Relaxed point defects in Ta3Si2 (I-42m)

Each is one defect in a periodic cell, named by the atoms that it adds and removes. Nearby atoms may have rearranged, and its site needn't be the most stable one. Unless it was free, the lattice is the bulk crystal's, which may come from another functional.

One interstitial He atom (HeSi6Ta9), relaxed in r2SCAN with the lattice free:
16
Lattice="0 0 4.8867 4.9937 -4.9937 -7.3301 5.0405 5.0405 7.3301" pbc="T T T"
Si 6.558 -3.401 -3.697
Si 8.309 -1.651 -1.253
Ta 5.716 -2.213 -1.216
Ta 2.775 -0.858 -1.207
Si 4.937 -0.029 0.008
Ta 4.108 -2.191 1.236
Ta 7.121 -0.808 1.227
Ta 2.752 0.75 1.227
Si 4.937 -0.029 2.451
He 9.954 -0.006 2.771
Ta 7.098 0.8 3.68
Ta 4.157 2.155 3.671
Ta 9.954 -0.006 4.76
Ta 5.765 2.132 6.123
Si 8.413 1.534 6.157
Si 6.5 3.447 8.6
